Relaxed surfaces of Si6Hf8Ge4SbTe (Amm2)

Miller indices refer to the conventional cell with roughly a = 3.8 Å, b = 3.7 Å, c = 51.6 Å. A slab's termination, or an adsorbate's site, needn't be the most stable one. Unless it was free, the lattice is the bulk crystal's, which may come from another functional.

A (001) slab (4 Ge, 8 Hf, 1 Sb, 6 Si and 1 Te atoms), relaxed in r2SCAN with the first 12 atoms held:
20
Lattice="3.7347 0 0 0 3.7505 0 0 0 38.7839" pbc="T T F"
Hf 0 0 12.97
Si 1.867 1.875 13.728
Si 0 1.875 15.26
Hf 1.867 0 15.904
Hf 0 1.875 17.956
Si 1.867 0 18.608
Si 1.867 1.875 20.137
Hf 0 0 20.79
Hf 1.867 1.875 22.844
Si 0 0 23.482
Si 1.867 0 25.012
Hf 0 1.875 25.784
Sb 0 0 7.38
Hf 1.867 1.875 8.618
Ge 1.867 0 10.787
Ge 0 1.875 10.77
Ge 0 0 27.965
Ge 1.867 1.875 27.958
Hf 1.867 0 30.073
Te 0 1.875 31.431

A (117) slab (20 Ge, 40 Hf, 5 Sb, 30 Si and 5 Te atoms), relaxed in r2SCAN with the first 29 atoms held:
100
Lattice="5.2928 0 0 -1.3624 27.4709 0 0 0 26.4923" pbc="T T F"
Si 2.613 1.958 11.12
Sb 2.59 17.633 11.112
Hf 1.284 6.393 11.303
Si 3.93 6.993 11.518
Hf -0.056 18.704 11.496
Hf -0.045 13.651 12.497
Si 1.262 25.385 12.483
Hf 3.908 25.991 12.7
Si 3.942 2.952 12.882
Te 2.602 14.784 12.903
Ge 1.284 11.205 13.026
Ge 3.93 11.207 13.027
Hf 2.59 22.783 12.956
Hf 1.295 3.567 13.102
Si -0.056 23.496 13.212
Si 2.613 7.987 13.28
Hf 2.624 0.452 13.392
Hf -0.034 8.714 13.54
Ge 1.273 20.282 13.466
Ge 3.919 20.276 13.464
Si -0.022 1.066 13.612
Sb -0.045 16.741 13.604
Hf 3.942 5.5 13.794
Si 1.295 6.101 14.009
Hf 2.602 17.812 13.987
Hf 2.613 12.758 14.988
Si 3.919 24.493 14.974
Hf 1.273 25.099 15.191
Si 1.306 2.06 15.373
Si 1.273 27.16 7.449
Te 2.574 16.341 7.467
Hf -0.073 15.192 7.687
Si 3.861 4.745 7.823
Hf 5.221 0.209 7.915
Ge 1.268 12.818 7.946
Ge 3.918 12.815 7.915
Si -0.106 25.284 8.071
Si 2.623 9.682 8.209
Sb -0.067 19.167 8.238
Hf 2.546 24.653 8.172
Hf 1.276 5.251 8.272
Si -0.048 2.833 8.362
Ge 1.259 22.099 8.375
Ge 3.88 22.103 8.375
Hf 2.604 2.214 8.487
Hf -0.022 10.393 8.683
Si 1.242 7.864 8.776
Hf 3.889 7.243 8.903
Hf 2.579 19.61 9.088
Hf 2.594 14.55 9.961
Si 3.929 26.214 10.062
Hf 1.27 26.869 10.232
Si 1.243 3.794 10.418
Te -0.053 15.765 10.361
Ge 1.277 12.109 10.497
Ge 3.926 12.097 10.489
Hf -0.067 23.699 10.498
Hf 3.913 4.445 10.607
Si -0.012 8.804 10.783
Si 2.582 24.321 10.755
Hf -0.043 1.335 10.894
Ge 1.257 21.209 10.935
Hf 2.608 9.565 11.031
Ge 3.906 21.214 10.952
Te -0.04 13.892 15.534
Hf -0.044 21.92 15.482
Hf 3.963 2.676 15.6
Ge 1.298 10.278 15.601
Ge 3.95 10.266 15.593
Si -0.02 7.153 15.728
Si 2.572 22.674 15.715
Hf 3.936 27.043 15.883
Hf 2.627 7.77 16.005
Ge 1.287 19.376 15.992
Ge 3.917 19.388 15.987
Si 2.675 0.221 16.075
Sb 2.603 15.782 16.079
Hf 1.293 4.609 16.258
Si 3.926 5.262 16.431
Hf -0.044 16.937 16.499
Hf -0.03 11.786 17.482
Hf 3.958 24.246 17.59
Si 1.316 23.62 17.705
Hf 2.583 21.092 17.839
Hf 1.316 1.795 18.004
Si 3.967 1.177 18.128
Ge 1.312 9.354 18.114
Ge 3.979 9.358 18.178
Te 2.609 12.962 18.244
Hf 1.281 26.231 18.223
Hf 0.025 6.829 18.307
Si -0.071 21.816 18.309
Si 2.674 6.197 18.419
Hf 4.002 3.799 18.579
Ge 1.278 18.622 18.558
Ge 3.938 18.626 18.552
Si -1.304 26.74 18.668
Hf 2.61 16.103 18.785
Si 1.299 4.323 19.04
Sb -0.037 15.899 19.486

A (115) slab (16 Ge, 32 Hf, 4 Sb, 24 Si and 4 Te atoms), relaxed in r2SCAN with the first 30 atoms held:
80
Lattice="5.2928 0 0 1.2952 26.6952 0 0 0 25.0485" pbc="T T F"
Ge 1.284 10.613 10.819
Ge 3.93 10.615 10.82
Sb 5.248 16.178 10.877
Hf 2.602 17.28 11.159
Si 3.942 2.382 11.445
Si 2.613 7.433 11.372
Si 3.919 24.024 11.519
Hf 1.295 3.015 11.607
Hf 5.259 8.18 11.563
Hf 1.273 24.648 11.678
Hf 3.942 5.004 12.116
Hf 5.248 21.478 12.233
Hf 3.919 26.636 12.187
Si 5.27 0.572 12.348
Si 1.295 5.622 12.274
Si 2.602 22.212 12.421
Hf 2.613 12.342 12.628
Te 5.259 13.509 12.926
Ge 1.284 19.029 12.972
Ge 3.93 19.035 12.974
Ge 1.295 9.959 13.384
Ge 3.942 9.957 13.383
Sb 2.613 15.522 13.441
Hf 5.259 16.624 13.723
Si 5.27 6.777 13.936
Si 1.306 1.726 14.009
Hf 2.624 7.524 14.127
Si 1.284 23.368 14.082
Hf 3.953 2.359 14.171
Hf 3.93 23.992 14.242
Te 5.248 14.566 7.344
Hf 2.592 13.422 7.691
Sb 2.622 17.669 7.709
Ge 3.835 20.402 7.838
Ge 1.143 20.457 8.034
Ge 1.287 11.094 8.173
Ge 3.924 11.1 8.231
Si 5.275 8.014 8.731
Hf 5.259 17.979 8.691
Si 1.23 3.078 8.79
Si 1.271 24.716 8.865
Hf 2.621 8.763 9.111
Hf 3.934 3.624 9.184
Hf 3.877 25.271 9.27
Si 2.607 1.227 9.522
Si 3.895 6.273 9.488
Hf 1.248 5.665 9.647
Si 5.185 22.889 9.616
Hf 5.26 0.622 9.692
Hf 2.535 22.202 9.726
Hf 5.249 13.002 10.017
Te 2.604 14.255 10.288
Ge 3.919 19.732 10.389
Ge 1.277 19.707 10.476
Hf 1.276 4.351 14.663
Si 3.901 5.014 14.767
Hf 2.611 20.891 14.774
Hf 1.298 26 14.752
Si 5.225 21.625 14.946
Si 3.965 26.648 14.878
Hf 5.268 11.637 15.13
Ge 1.258 18.366 15.639
Ge 3.934 18.388 15.598
Te 2.618 12.84 15.774
Ge 1.295 9.287 16.016
Ge 3.988 9.295 16.07
Hf 2.609 15.969 16.128
Hf 5.308 6.771 16.505
Hf 1.312 1.696 16.659
Si 2.662 6.128 16.665
Hf 1.306 23.353 16.713
Si 3.967 1.099 16.846
Sb 5.264 15.765 16.883
Si 3.958 22.755 16.885
Hf 3.991 3.755 17.041
Hf 5.239 20.311 17.139
Hf 3.938 25.401 17.151
Si 1.288 4.314 17.459
Si 2.576 20.981 17.614
Si 1.346 25.936 17.561

A (115) slab (16 Ge, 32 Hf, 4 Sb, 24 Si and 4 Te atoms), relaxed in r2SCAN with the first 33 atoms held:
80
Lattice="5.2928 0 0 1.2952 26.6952 0 0 0 25.3727" pbc="T T F"
Hf 3.919 6.316 10.735
Hf 2.602 1.253 10.805
Si 1.273 6.934 10.893
Hf 5.226 22.789 10.851
Si 5.248 1.884 10.967
Si 2.579 23.523 11.039
Hf 2.59 13.654 11.246
Te 5.237 14.82 11.544
Ge 1.262 20.341 11.591
Ge 3.908 20.347 11.592
Ge 1.273 11.27 12.002
Ge 3.919 11.268 12.002
Sb 2.59 16.834 12.06
Hf 5.237 17.936 12.341
Si 1.284 3.038 12.628
Si 5.248 8.088 12.554
Hf 2.602 8.836 12.745
Si 1.262 24.68 12.701
Hf 3.93 3.67 12.789
Hf 3.908 25.304 12.86
Hf 1.284 5.66 13.298
Hf 5.259 0.597 13.369
Hf 2.59 22.133 13.415
Si 2.613 1.228 13.531
Si 3.93 6.278 13.457
Si 5.237 22.868 13.603
Hf 5.248 12.998 13.81
Te 2.602 14.165 14.108
Ge 1.273 19.691 14.156
Ge 3.919 19.685 14.155
Ge 1.284 10.613 14.565
Ge 3.93 10.615 14.566
Sb 5.248 16.178 14.623
Si 1.189 4.375 7.417
Si 1.289 26 7.508
Hf 3.906 4.962 7.832
Hf 3.873 26.565 7.933
Si 2.605 2.535 8.157
Si 3.927 7.601 8.232
Hf 5.26 1.911 8.322
Hf 1.226 6.883 8.313
Si 5.195 24.189 8.304
Hf 2.554 23.553 8.453
Te 2.549 15.208 8.587
Hf 5.188 14.092 8.916
Ge 1.272 20.997 8.936
Ge 3.875 21.009 8.929
Sb 5.218 18.08 9.042
Ge 1.238 11.763 9.443
Ge 3.874 11.765 9.353
Si 2.533 8.792 9.801
Hf 2.571 18.604 9.853
Si 3.88 3.666 10.098
Hf 1.247 4.302 10.241
Hf 5.188 9.385 10.192
Si 3.951 25.289 10.206
Hf 1.284 25.953 10.31
Si 2.583 7.427 15.035
Hf 2.598 17.317 14.952
Hf 5.263 8.129 15.243
Hf 1.27 2.939 15.277
Hf 1.301 24.632 15.333
Si 3.922 2.38 15.444
Si 3.95 24.016 15.478
Hf 3.953 5.074 15.788
Hf 3.894 26.669 15.788
Hf 5.226 21.532 15.896
Si 5.303 0.525 16.181
Si 1.312 5.489 16.193
Hf 2.612 12.307 16.302
Si 2.568 22.283 16.267
Ge 1.295 19.153 16.772
Ge 3.924 19.153 16.757
Te 5.252 13.512 16.955
Ge 3.943 9.956 17.14
Ge 1.32 9.952 17.217
Hf 5.253 16.667 17.301
Hf 2.604 7.51 17.584
Si 5.252 6.72 17.688
Sb 2.603 16.518 18.063

A (113) slab (16 Ge, 32 Hf, 4 Sb, 24 Si and 4 Te atoms), relaxed in r2SCAN with the first 29 atoms held:
80
Lattice="5.2928 0 0 -1.34 26.1652 0 0 0 25.3524" pbc="T T F"
Sb 2.613 15.034 10.814
Hf 3.93 23.541 10.781
Hf -0.034 16.158 10.987
Hf 1.284 25.57 11.093
Si 5.27 0.049 11.192
Ge 1.295 9.491 11.302
Ge 3.942 9.489 11.302
Hf 2.613 20.44 11.644
Si -0.034 21.189 11.759
Si -0.022 6.379 12.163
Hf 2.624 7.141 12.28
Ge 1.295 18.083 12.621
Ge 3.942 18.076 12.62
Si 1.306 1.36 12.732
Hf 3.953 2.005 12.831
Hf -0.022 11.388 12.932
Hf 1.306 4.035 13.142
Te 2.624 12.578 13.115
Si 3.953 4.666 13.239
Si 3.942 22.503 13.299
Sb -0.022 14.632 13.43
Hf 1.295 23.14 13.397
Hf 2.624 15.756 13.603
Hf 3.942 25.168 13.708
Si 1.295 25.812 13.807
Ge 1.306 9.088 13.918
Ge 3.953 9.09 13.918
Hf -0.022 20.039 14.26
Si 2.624 20.788 14.375
Si 1.215 2.187 7.429
Te 2.589 13.216 7.495
Sb -0.022 16.485 7.706
Hf 3.931 2.812 7.785
Hf -0.071 12.008 7.933
Si 3.961 5.469 7.952
Si 3.947 23.311 7.991
Hf 1.259 4.763 8.112
Si 2.625 0.424 8.333
Hf 1.245 23.916 8.364
Hf 2.621 16.429 8.481
Ge 3.905 9.743 8.596
Hf 3.938 25.987 8.557
Ge 1.272 9.751 8.697
Si 2.565 21.599 8.966
Hf -0.081 20.955 9.185
Si 2.567 6.806 9.383
Hf -0.073 7.448 9.692
Ge 1.229 18.502 9.782
Ge 3.915 18.493 9.91
Si 3.904 1.725 10.154
Hf 1.274 2.388 10.243
Hf 2.614 11.796 10.286
Te -0.031 13.058 10.444
Hf 3.957 4.407 10.564
Si 1.335 5.077 10.694
Si 1.313 22.878 10.753
Si 2.604 5.96 14.698
Hf -0.01 6.679 14.835
Ge 1.287 17.692 15.2
Ge 3.934 17.697 15.218
Hf 1.29 1.516 15.379
Hf 2.632 10.936 15.477
Si 3.942 0.975 15.606
Hf 3.972 3.691 15.677
Hf 3.984 22.695 15.926
Si 1.332 4.143 16.04
Te -0.02 12.178 15.97
Hf -0.027 15.402 16.131
Si 1.341 22.097 16.13
Hf 1.283 24.775 16.174
Ge 3.959 8.68 16.547
Si 3.983 25.359 16.514
Ge 1.339 8.68 16.62
Hf 2.609 19.66 16.785
Sb 2.619 14.83 17.103
Si -0.049 20.454 17.087
Hf 2.625 6.29 17.228
Si -0.02 5.519 17.407
Ge 1.289 17.398 17.778
Ge 3.982 17.388 17.783

A (113) slab (16 Ge, 32 Hf, 4 Sb, 24 Si and 4 Te atoms), relaxed in r2SCAN with the first 30 atoms held:
80
Lattice="5.2928 0 0 -1.34 26.1652 0 0 0 25.464" pbc="T T F"
Si 3.942 22.503 10.795
Sb -0.022 14.632 10.926
Hf 1.295 23.14 10.893
Hf 2.624 15.756 11.098
Hf 3.942 25.168 11.204
Si 1.295 25.812 11.303
Ge 1.306 9.088 11.414
Ge 3.953 9.09 11.414
Hf -0.022 20.039 11.756
Si 2.624 20.788 11.871
Si 2.635 5.977 12.275
Hf -0.011 6.74 12.392
Ge 1.306 17.675 12.732
Ge 3.953 17.681 12.732
Si 3.964 0.958 12.843
Hf 1.318 1.604 12.942
Hf 2.635 10.986 13.044
Te -0.011 12.176 13.226
Hf 3.964 3.633 13.254
Si 1.318 4.264 13.351
Si 1.306 22.102 13.411
Sb 2.635 14.231 13.542
Hf 3.953 22.738 13.509
Hf -0.011 15.355 13.714
Hf 1.306 24.767 13.82
Si 3.953 25.411 13.919
Ge 1.318 8.688 14.03
Ge 3.964 8.686 14.029
Hf 2.635 19.637 14.371
Si -0.011 20.386 14.486
Si 3.869 1.786 7.535
Te -0.076 12.61 7.54
Ge 1.378 18.43 7.705
Sb 2.662 15.752 7.796
Hf 1.293 2.409 7.894
Hf 2.57 11.568 8.033
Si 1.324 5.063 8.063
Si 1.309 22.926 8.095
Hf 3.916 4.36 8.224
Si 5.278 0.026 8.44
Hf 3.908 23.524 8.429
Hf 0.033 16.213 8.558
Ge 1.266 9.299 8.738
Hf 1.297 25.589 8.669
Ge 3.918 9.312 8.825
Si -0.072 21.2 9.056
Hf 2.56 20.484 9.226
Si -0.067 6.4 9.496
Hf 2.584 7.025 9.811
Ge 3.914 18.119 10.037
Ge 1.295 18.106 10.196
Si 1.266 1.321 10.265
Hf 3.93 1.982 10.352
Hf -0.03 11.385 10.381
Te 2.62 12.655 10.536
Hf 1.322 4.001 10.676
Si 3.993 4.671 10.807
Si -0.032 5.559 14.809
Hf 2.647 6.28 14.945
Ge 3.936 17.309 15.28
Ge 1.31 17.284 15.382
Hf 3.949 1.117 15.488
Hf -0.008 10.542 15.588
Si 1.309 0.582 15.716
Hf 1.338 3.295 15.791
Hf 1.346 22.312 16.041
Te 2.628 11.736 16.061
Si 3.99 3.745 16.151
Hf 2.731 14.986 16.258
Si 3.995 21.714 16.275
Hf 3.935 24.39 16.29
Si 1.346 24.965 16.628
Ge 1.326 8.279 16.656
Ge 3.998 8.275 16.732
Hf -0.034 19.254 16.846
Sb 0.077 14.425 16.905
Si 2.597 20.046 17.172
Hf -0.008 5.887 17.34
Si 2.64 5.122 17.519
Ge 4.08 16.881 17.757

A (111) slab (16 Ge, 32 Hf, 4 Sb, 24 Si and 4 Te atoms), relaxed in r2SCAN with the first 31 atoms held:
80
Lattice="5.2928 0 0 1.3176 25.8962 0 0 0 25.3432" pbc="T T F"
Hf 2.646 6.404 10.681
Hf 5.293 10.695 10.9
Te 2.646 11.897 10.962
Sb 5.293 13.973 11.068
Hf 2.646 15.109 11.126
Hf 5.293 19.436 11.347
Si 2.646 20.193 11.386
Si 1.329 0.698 11.714
Hf 3.975 1.35 11.747
Hf 1.329 3.401 11.852
Si 3.975 4.038 11.885
Ge 1.329 8.506 12.113
Ge 3.975 8.508 12.113
Ge 1.329 17.182 12.557
Ge 3.975 17.189 12.557
Si 1.329 21.655 12.786
Hf 3.975 22.298 12.819
Hf 1.329 24.348 12.924
Si 3.975 24.999 12.957
Si 2.658 5.498 13.284
Hf 5.304 6.269 13.324
Hf 2.658 10.559 13.543
Te 5.304 11.762 13.605
Sb 2.658 13.838 13.711
Hf 5.304 14.973 13.769
Hf 2.658 19.301 13.99
Si 5.304 20.057 14.029
Si 3.986 0.562 14.357
Hf 1.34 1.215 14.39
Hf 3.986 3.266 14.495
Si 1.34 3.903 14.527
Si 1.362 21.902 7.444
Si 3.902 25.234 7.586
Hf 3.938 22.577 7.733
Hf 1.331 24.552 7.823
Si 2.664 5.7 7.94
Te 5.289 11.909 7.982
Sb 2.643 14.258 8.037
Hf 5.302 6.445 8.29
Hf 2.641 10.895 8.438
Hf 5.284 15.112 8.602
Si 5.24 20.317 8.592
Si 3.989 0.893 8.837
Hf 2.598 19.691 8.858
Si 1.299 4.098 9.029
Hf 1.345 1.396 9.167
Hf 3.951 3.574 9.297
Ge 1.312 8.653 9.328
Ge 3.968 8.652 9.341
Ge 3.93 17.325 9.711
Ge 1.32 17.333 9.784
Si 4 21.77 10.218
Hf 1.339 22.437 10.213
Hf 3.939 24.487 10.303
Si 6.569 25.146 10.363
Si 5.326 5.586 10.704
Ge 3.994 8.342 14.744
Ge 1.334 8.339 14.751
Ge 1.323 17.065 15.16
Ge 3.974 17.062 15.178
Hf 1.374 22.109 15.386
Hf 3.958 24.29 15.51
Si 4.029 21.566 15.636
Si 1.315 24.799 15.845
Hf 2.706 6.009 15.911
Si 5.363 5.453 16.2
Hf 5.32 10.29 16.154
Hf 2.654 14.87 16.324
Te 2.666 11.618 16.502
Hf 5.289 19.186 16.54
Si 2.639 20.022 16.746
Hf 3.994 1.132 16.891
Hf 1.369 3.116 16.993
Si 1.416 0.453 17.106
Si 3.969 3.777 17.266
Ge 4.067 8.017 17.31
Ge 1.414 8.102 17.318
Sb 5.3 14.402 17.346
Ge 1.367 17.013 17.726
Ge 3.964 17.03 17.772

A (111) slab (16 Ge, 32 Hf, 4 Sb, 24 Si and 4 Te atoms), relaxed in r2SCAN with the first 32 atoms held:
80
Lattice="5.2928 0 0 1.3176 25.8962 0 0 0 25.5718" pbc="T T F"
Si 3.964 21.79 10.816
Hf 1.318 22.434 10.849
Hf 3.964 24.483 10.953
Si 1.318 25.134 10.987
Si 5.293 5.634 11.314
Hf 2.646 6.404 11.353
Hf 5.293 10.695 11.573
Te 2.646 11.897 11.634
Sb 5.293 13.973 11.741
Hf 2.646 15.109 11.799
Hf 5.293 19.436 12.02
Si 2.646 20.193 12.059
Si 1.329 0.698 12.386
Hf 3.975 1.35 12.42
Hf 1.329 3.401 12.525
Si 3.975 4.038 12.557
Ge 1.329 8.506 12.786
Ge 3.975 8.508 12.786
Ge 1.329 17.182 13.23
Ge 3.975 17.189 13.23
Si 1.329 21.655 13.459
Hf 3.975 22.298 13.492
Hf 1.329 24.348 13.596
Si 3.975 24.999 13.63
Si 2.658 5.498 13.957
Hf 5.304 6.269 13.996
Hf 2.658 10.559 14.216
Te 5.304 11.762 14.277
Sb 2.658 13.838 14.384
Hf 5.304 14.973 14.442
Hf 2.658 19.301 14.663
Si 5.304 20.057 14.702
Ge 1.68 8.315 7.696
Ge 3.896 17.532 7.93
Ge 1.199 17.586 8.102
Si 1.333 21.924 8.069
Si 3.89 25.255 8.244
Sb 2.669 14.83 8.311
Hf 3.928 22.591 8.351
Hf 1.31 24.568 8.454
Si 2.665 5.763 8.599
Te 5.308 11.827 8.658
Hf 5.262 6.499 8.863
Hf 2.651 10.641 9.031
Hf 5.307 15.29 9.242
Si 5.219 20.315 9.19
Hf 2.575 19.641 9.418
Si 3.992 0.902 9.504
Si 1.276 4.146 9.65
Hf 1.349 1.416 9.83
Hf 3.93 3.594 9.948
Ge 3.978 8.588 10.141
Ge 1.286 8.603 10.192
Ge 1.318 17.348 10.649
Ge 3.969 17.353 10.558
Si 4.038 0.555 14.982
Hf 1.379 1.212 15.036
Hf 3.975 3.265 15.138
Si 1.31 3.925 15.137
Ge 3.939 8.343 15.392
Ge 1.342 8.313 15.498
Ge 1.305 17.018 16.005
Ge 3.987 17.032 15.957
Hf 1.365 22.131 16.051
Hf 3.975 24.302 16.181
Si 4.019 21.59 16.314
Si 1.332 24.807 16.507
Hf 2.725 6.054 16.552
Hf 5.298 10.298 16.742
Si 5.356 5.412 16.822
Hf 2.655 14.76 16.944
Hf 5.295 19.231 17.101
Te 2.652 11.481 17.25
Si 2.633 20.014 17.41
Hf 4.002 1.144 17.521
Hf 1.376 3.126 17.614
Sb 5.31 14.667 17.723
Si 1.425 0.464 17.757
Si 3.965 3.775 17.918
Ge 4.36 7.914 17.85

A (013) slab (12 Ge, 24 Hf, 3 Sb, 18 Si and 3 Te atoms), relaxed in r2SCAN with the first 24 atoms held:
60
Lattice="3.7505 0 0 0 26.4621 0 0 0 27.1377" pbc="T T F"
Hf 0 20.601 11.613
Te 1.875 12.829 11.84
Hf 1.875 4.185 11.879
Si 1.875 22.839 12.098
Si 0 6.304 12.338
Hf 1.875 15.971 12.521
Hf 1.875 25.475 12.669
Ge 1.875 9.181 12.961
Ge 0 18.073 12.976
Hf 0 1.782 13.269
Hf 0 11.257 13.411
Si 1.875 20.947 13.599
Si 0 4.413 13.839
Sb 0 14.465 14.105
Hf 0 23.074 14.06
Hf 1.875 6.662 14.326
Si 0 25.716 14.632
Ge 0 8.788 14.786
Ge 1.875 17.672 14.8
Si 1.875 0.749 14.956
Hf 0 19.811 15.263
Hf 1.875 3.394 15.529
Te 1.875 12.038 15.49
Si 1.875 22.049 15.748
Ge 1.875 19.21 7.419
Te 1.875 13.713 7.978
Hf 0 21.389 8.155
Si 1.875 23.496 8.377
Hf 1.875 16.794 8.909
Ge 1.875 9.884 9.225
Ge 0 18.872 9.2
Hf 1.875 26.284 9.191
Hf 0 12.19 9.689
Hf 0 2.479 9.762
Si 1.875 21.735 9.979
Si 0 5.354 10.163
Sb 0 15.221 10.378
Hf 0 23.855 10.403
Hf 1.875 7.46 10.752
Si 0 0.022 11.025
Ge 0 9.642 10.97
Ge 1.875 18.451 11.144
Si 1.875 1.537 11.356
Si 0 5.574 15.989
Hf 1.875 15.096 16.181
Hf 1.875 24.702 16.311
Ge 0 17.275 16.579
Ge 1.875 8.362 16.805
Hf 0 0.972 16.887
Hf 0 10.428 17.001
Si 1.875 20.341 17.326
Si 0 3.633 17.405
Hf 0 22.321 17.536
Sb 0 13.363 17.931
Hf 1.875 5.805 17.969
Si 0 24.902 18.39
Ge 0 8.132 18.575
Si 1.875 26.386 18.699
Hf 1.875 2.623 18.958
Si 0 4.459 19.589

A (104) slab (12 Ge, 24 Hf, 3 Sb, 18 Si and 3 Te atoms), relaxed in r2SCAN with the first 24 atoms held:
60
Lattice="3.7347 0 0 -1.8673 26.9282 0 0 0 27.1485" pbc="T T F"
Si 1.867 4.471 11.529
Ge 1.867 18.161 11.463
Si 0 22.98 12.018
Ge 0 9.289 12.084
Hf 1.867 1.881 12.28
Te 0 14.965 12.39
Si 1.867 21.51 12.444
Hf 1.867 7.193 12.692
Si 1.867 26.715 12.887
Hf 0 11.876 13.286
Ge 0 18.681 13.265
Hf 0 4.375 13.509
Hf 1.867 24.115 13.641
Ge 1.867 9.817 13.883
Hf 1.867 16.643 13.856
Si 0 1.778 14.262
Hf 0 21.292 14.46
Si 0 6.987 14.704
Sb 1.867 13.491 14.77
Hf 0 26.61 14.87
Si 1.867 5.516 15.131
Ge 1.867 19.206 15.065
Si 0 24.025 15.62
Ge 0 10.333 15.686
Si 0 4.772 7.448
Si 1.867 3.393 7.869
Ge 0 8.365 8.368
Te 0 13.867 8.621
Hf 1.867 0.883 8.869
Hf 1.867 6.092 9.12
Si 1.867 25.798 9.188
Ge 0 17.771 9.639
Hf 0 10.809 9.75
Hf 0 3.336 9.963
Ge 1.867 8.74 10.127
Hf 1.867 15.505 10.219
Hf 1.867 23.176 10.211
Si 0 0.746 10.696
Hf 0 20.253 10.963
Si 0 5.973 11.086
Sb 1.867 12.484 11.09
Hf 0 25.574 11.26
Hf 1.867 2.919 15.887
Te 0 15.985 16.073
Si 1.867 22.524 16.067
Hf 1.867 8.238 16.192
Si 0 0.82 16.454
Hf 0 5.319 16.939
Hf 0 12.974 16.901
Ge 0 19.762 17.037
Hf 1.867 25.16 17.188
Hf 1.867 17.717 17.408
Ge 1.867 10.724 17.506
Si 0 2.701 17.96
Hf 0 22.406 18.034
Hf 1.867 0.689 18.281
Sb 1.867 14.82 18.537
Ge 1.867 20.158 18.782
Si 0 25.108 19.279
Si 1.867 23.731 19.707
